Relaxed structures from a DFT study of the etch step *TiF + *O + HF(g) + HF(g) → *TiF-F + *O-H + HF(g) (HF splitting its H-F bond over TiF and O, with a second HF as the proton's relay) on fluorinated rutile TiO2(110), with 5.2 terminal F and 5.2 bridging F per nm²

They can include metastable forms and reference structures, such as a clean host or a free molecule. Learned potentials proposed many of the starting structures, and made any amorphous part.

A slab (F13H13O72Ti36), relaxed in r2SCAN+rVV10 with the first 54 atoms held:
134
Lattice="10.9719 0 0 3.3121 10.4601 0 0 0 27.5" pbc="T T F"
H 0.694 0.504 6
H 3.074 2.247 6
H 5.455 3.991 6
H 7.835 5.734 6
H 10.216 7.477 6
H 12.597 9.221 6
H 6.2 1.511 6.433
O 2.484 1.582 6.391
O 4.865 3.325 6.391
H 8.581 3.255 6.433
H 10.962 4.998 6.433
O 7.245 5.068 6.391
H 2.371 6.741 6.433
O 9.626 6.812 6.391
H 4.751 8.485 6.433
O 12.007 8.555 6.391
H 7.132 10.228 6.433
O 3.415 10.299 6.391
O 6.676 0.872 7.001
O 9.057 2.615 7.001
O 11.438 4.358 7.001
O 2.846 6.102 7.001
O 5.227 7.845 7.001
O 7.608 9.588 7.001
Ti 0 0 8.27
Ti 5.486 0 8.27
O 9.032 0.152 8.27
O 4.321 1.591 8.27
Ti 2.381 1.743 8.27
Ti 7.867 1.743 8.27
O 11.413 1.895 8.27
O 6.701 3.335 8.27
Ti 4.761 3.487 8.27
Ti 10.247 3.487 8.27
O 2.821 3.639 8.27
O 9.082 5.078 8.27
Ti 1.656 5.23 8.27
Ti 7.142 5.23 8.27
O 5.202 5.382 8.27
O 11.463 6.821 8.27
Ti 4.037 6.973 8.27
Ti 9.523 6.973 8.27
O 7.583 7.125 8.27
O 2.871 8.565 8.27
Ti 6.417 8.717 8.27
Ti 11.903 8.717 8.27
O 9.963 8.869 8.27
O 5.252 10.308 8.27
O 6.676 0.872 9.538
O 9.057 2.615 9.538
O 11.438 4.358 9.538
O 2.846 6.102 9.538
O 5.227 7.845 9.538
O 7.608 9.588 9.538
O 2.42 1.746 10.276
O 4.78 3.479 10.277
O 7.155 5.22 10.281
O 9.553 6.976 10.282
O 11.902 8.696 10.284
O 3.336 10.457 10.261
O 8.62 0.725 11.52
Ti 6.702 0.84 11.494
O 11.003 2.472 11.529
Ti 9.048 2.618 11.5
O 7.141 2.741 11.549
O 2.409 4.216 11.539
Ti 5.95 4.341 11.54
Ti 11.456 4.324 11.499
O 9.522 4.487 11.545
Ti 2.831 6.111 11.492
O 11.898 6.233 11.549
O 7.167 7.701 11.538
Ti 5.245 7.824 11.489
Ti 10.722 7.832 11.5
O 3.311 7.974 11.524
Ti 7.597 9.591 11.504
O 5.697 9.72 11.525
Ti 1.162 0.832 11.586
O 4.767 1 11.558
Ti 3.563 2.587 11.56
O 4.789 5.961 11.554
Ti 8.341 6.086 11.627
O 9.55 9.44 11.555
Ti 13.146 9.603 11.627
O 2.391 1.728 12.837
O 4.776 3.472 12.804
O 7.162 5.221 12.817
O 9.53 6.966 12.814
O 3.339 10.44 12.765
O 11.956 8.735 12.867
O 6.741 0.835 13.532
O 9.093 2.571 13.521
O 11.449 4.334 13.527
O 2.833 6.133 13.515
O 5.215 7.897 13.527
O 7.567 9.59 13.54
Ti 4.157 6.832 14.627
Ti 10.303 3.421 14.699
O 2.812 3.684 14.737
Ti 1.729 5.141 14.744
O 5.213 5.366 14.705
Ti 8.797 10.458 14.677
O 4.352 1.536 14.769
Ti 7.959 1.643 14.75
O 6.723 3.284 14.773
O 9.114 5.049 14.772
O 11.478 6.821 14.809
O 7.559 7.153 14.771
Ti 6.454 8.653 14.792
Ti 11.804 8.694 14.829
O 9.928 8.884 14.774
O 9.115 0.204 14.94
Ti 2.351 1.615 14.854
O 11.392 1.906 14.889
Ti 4.799 3.401 14.859
Ti 7.207 5.124 14.889
Ti 9.545 6.914 14.902
O 5.218 10.279 14.992
O 2.902 8.479 15.128
Ti 10.969 0.09 15.77
F 6.672 0.856 16.016
F 8.975 2.744 15.995
F 11.444 4.381 16.023
F 2.911 6.056 16.012
F 5.292 7.687 16.013
F 7.646 9.581 16.034
H 2.854 8.243 16.077
F 2.412 1.853 16.614
F 4.74 3.528 16.609
F 7.108 5.251 16.635
F 11.894 8.783 16.63
F 9.484 6.984 16.655
F 10.403 1.108 17.075
F 3.904 9.518 17.101

A slab (F13H13O72Ti36), relaxed in r2SCAN+rVV10 with the first 54 atoms held:
134
Lattice="10.9719 0 0 3.3121 10.4601 0 0 0 27.5" pbc="T T F"
H 0.694 0.504 6
H 3.074 2.247 6
H 5.455 3.991 6
H 7.836 5.734 6
H 10.216 7.477 6
H 12.597 9.221 6
H 6.2 1.511 6.433
O 2.484 1.582 6.391
O 4.865 3.325 6.391
H 8.581 3.255 6.433
H 10.962 4.998 6.433
O 7.245 5.068 6.391
H 2.371 6.741 6.433
O 9.626 6.812 6.391
H 4.751 8.485 6.433
O 12.007 8.555 6.391
H 7.132 10.228 6.433
O 3.415 10.298 6.391
O 6.676 0.872 7.001
O 9.057 2.615 7.001
O 11.438 4.358 7.001
O 2.846 6.102 7.001
O 5.227 7.845 7.001
O 7.608 9.588 7.001
Ti 0 0 8.27
Ti 5.486 0 8.27
O 9.032 0.152 8.27
O 4.321 1.591 8.27
Ti 2.381 1.743 8.27
Ti 7.867 1.743 8.27
O 11.413 1.895 8.27
O 6.701 3.335 8.27
Ti 4.761 3.487 8.27
Ti 10.247 3.487 8.27
O 2.822 3.639 8.27
O 9.082 5.078 8.27
Ti 1.656 5.23 8.27
Ti 7.142 5.23 8.27
O 5.202 5.382 8.27
O 11.463 6.821 8.27
Ti 4.037 6.974 8.27
Ti 9.523 6.973 8.27
O 7.583 7.125 8.27
O 2.871 8.565 8.27
Ti 6.417 8.717 8.27
Ti 11.903 8.717 8.27
O 9.964 8.869 8.27
O 5.252 10.308 8.27
O 6.676 0.872 9.538
O 9.057 2.615 9.538
O 11.438 4.358 9.538
O 2.846 6.102 9.538
O 5.227 7.845 9.538
O 7.608 9.588 9.538
O 2.429 1.722 10.282
O 4.776 3.458 10.294
O 7.184 5.216 10.29
O 9.551 6.953 10.291
O 11.928 8.683 10.278
O 3.333 10.449 10.254
O 8.62 0.727 11.499
Ti 6.701 0.843 11.497
O 10.997 2.457 11.532
Ti 3.596 2.596 11.459
Ti 9.051 2.626 11.494
O 7.131 2.736 11.544
O 2.415 4.191 11.493
Ti 11.496 4.312 11.48
O 4.805 5.944 11.522
Ti 2.854 6.108 11.516
Ti 8.348 6.073 11.506
O 7.179 7.688 11.522
Ti 5.261 7.81 11.497
O 9.563 9.441 11.508
Ti 7.623 9.575 11.524
Ti 13.073 9.576 11.546
Ti 1.122 0.782 11.607
O 4.763 0.994 11.582
O 9.533 4.482 11.573
O 11.916 6.228 11.558
Ti 10.727 7.823 11.632
O 3.313 7.954 11.556
O 5.707 9.712 11.564
Ti 5.958 4.338 11.7
O 7.155 5.215 12.836
O 9.55 6.993 12.829
O 11.897 8.784 12.85
O 3.327 10.391 12.752
O 2.337 1.754 12.862
O 4.772 3.466 12.85
O 9.034 2.557 13.499
O 11.534 4.35 13.486
O 2.913 5.969 13.515
O 5.284 7.795 13.515
O 7.711 9.528 13.528
O 6.763 0.82 13.551
H 3.293 9.151 14.014
Ti 10.249 3.556 14.538
O 2.93 8.441 14.597
Ti 2.291 1.704 14.711
O 9.13 5.054 14.733
Ti 4.148 6.842 14.653
O 11.543 6.776 14.731
Ti 8.82 10.428 14.717
O 4.32 1.51 14.84
Ti 7.827 1.797 14.765
O 11.313 1.969 14.816
O 6.771 3.267 14.824
O 5.227 5.341 14.817
Ti 12.59 5.334 14.782
O 7.639 7.105 14.837
Ti 6.379 8.777 14.777
O 5.472 10.262 14.763
O 2.82 3.567 14.933
Ti 7.204 5.256 14.938
Ti 9.545 7.039 14.9
O 10.051 8.915 14.871
Ti 4.687 3.399 14.969
Ti 12.029 8.908 14.962
O 9.136 0.254 15.258
F 9.163 2.671 16.008
F 11.406 4.371 15.981
F 2.892 6.137 16.015
F 5.262 7.777 16.011
F 7.698 9.52 16.048
F 6.648 0.89 16.056
Ti 10.747 0.945 16.381
F 9.657 6.885 16.647
F 12.103 8.436 16.647
F 1.683 1.444 16.661
F 4.864 3.433 16.715
F 7.21 5.158 16.688
F 3.536 9.779 16.798
F 10.255 1.548 17.931

A slab (F13H13O72Ti36), relaxed in r2SCAN+rVV10 with the first 54 atoms held:
134
Lattice="10.9719 0 0 3.3121 10.4601 0 0 0 27.5" pbc="T T F"
H 0.694 0.504 6
H 3.074 2.247 6
H 5.455 3.991 6
H 7.835 5.734 6
H 10.216 7.477 6
H 12.597 9.221 6
H 6.2 1.511 6.433
O 2.484 1.582 6.391
O 4.865 3.325 6.391
H 8.581 3.255 6.433
H 10.962 4.998 6.433
O 7.245 5.068 6.391
H 2.371 6.741 6.433
O 9.626 6.812 6.391
H 4.751 8.485 6.433
O 12.007 8.555 6.391
H 7.132 10.228 6.433
O 3.415 10.299 6.391
O 6.676 0.872 7.001
O 9.057 2.615 7.001
O 11.438 4.358 7.001
O 2.846 6.102 7.001
O 5.227 7.845 7.001
O 7.608 9.588 7.001
Ti 0 0 8.27
Ti 5.486 0 8.27
O 9.032 0.152 8.27
O 4.321 1.591 8.27
Ti 2.381 1.743 8.27
Ti 7.867 1.743 8.27
O 11.413 1.895 8.27
O 6.701 3.335 8.27
Ti 4.761 3.487 8.27
Ti 10.247 3.487 8.27
O 2.821 3.639 8.27
O 9.082 5.078 8.27
Ti 1.656 5.23 8.27
Ti 7.142 5.23 8.27
O 5.202 5.382 8.27
O 11.463 6.821 8.27
Ti 4.037 6.973 8.27
Ti 9.523 6.973 8.27
O 7.583 7.125 8.27
O 2.871 8.565 8.27
Ti 6.417 8.717 8.27
Ti 11.903 8.717 8.27
O 9.963 8.869 8.27
O 5.252 10.308 8.27
O 6.676 0.872 9.538
O 9.057 2.615 9.538
O 11.438 4.358 9.538
O 2.846 6.102 9.538
O 5.227 7.845 9.538
O 7.608 9.588 9.538
O 2.424 1.745 10.273
O 4.78 3.47 10.28
O 7.175 5.221 10.28
O 9.557 6.967 10.283
O 11.912 8.688 10.285
O 3.338 10.442 10.262
O 8.617 0.719 11.505
Ti 6.697 0.831 11.489
O 11.004 2.465 11.51
Ti 3.555 2.581 11.517
Ti 9.063 2.608 11.488
O 2.413 4.211 11.545
Ti 11.451 4.323 11.506
O 4.79 5.952 11.531
Ti 2.846 6.102 11.497
O 7.173 7.696 11.534
Ti 5.242 7.812 11.498
Ti 10.714 7.819 11.537
O 3.314 7.968 11.535
O 9.555 9.437 11.534
Ti 7.601 9.591 11.502
O 5.697 9.714 11.548
Ti 1.149 0.817 11.629
O 4.763 0.997 11.551
O 7.148 2.741 11.562
Ti 5.945 4.321 11.593
O 9.525 4.48 11.556
Ti 8.324 6.078 11.578
O 11.903 6.223 11.568
Ti 13.131 9.593 11.584
O 2.379 1.728 12.834
O 4.782 3.482 12.812
O 7.151 5.226 12.815
O 9.55 6.965 12.811
O 14.278 10.456 12.764
O 11.951 8.73 12.87
O 6.723 0.825 13.512
O 9.123 2.539 13.517
O 11.461 4.265 13.539
O 2.865 6.124 13.53
O 5.23 7.843 13.524
O 7.63 9.574 13.527
Ti 7.807 1.851 14.622
O 6.727 3.31 14.726
Ti 1.705 5.148 14.673
Ti 6.447 8.695 14.687
Ti 2.482 1.631 14.841
O 4.359 1.556 14.783
Ti 10.378 3.284 14.793
O 2.827 3.636 14.776
O 9.104 5.04 14.788
O 5.185 5.391 14.753
O 11.525 6.744 14.769
Ti 4.118 6.886 14.752
O 7.614 7.129 14.764
Ti 12.06 8.563 14.828
O 9.99 8.871 14.768
Ti 8.925 10.311 14.753
O 11.394 1.819 14.925
Ti 4.752 3.437 14.882
Ti 7.216 5.256 14.895
Ti 9.573 6.865 14.882
O 5.305 10.233 14.887
O 2.976 8.595 14.991
O 8.99 0.164 15.115
Ti 3.502 10.331 15.783
F 6.674 0.902 16.009
F 8.985 2.685 16.001
F 11.471 4.337 16.026
F 2.865 6.053 16.017
F 5.378 7.684 16.001
F 7.666 9.545 16.023
H 8.773 0.184 16.068
F 2.342 1.713 16.618
F 4.815 3.493 16.634
F 7.104 5.196 16.643
F 9.562 6.988 16.635
F 11.868 8.666 16.617
F 10.325 0.787 17.074
F 4.28 9.517 17.116
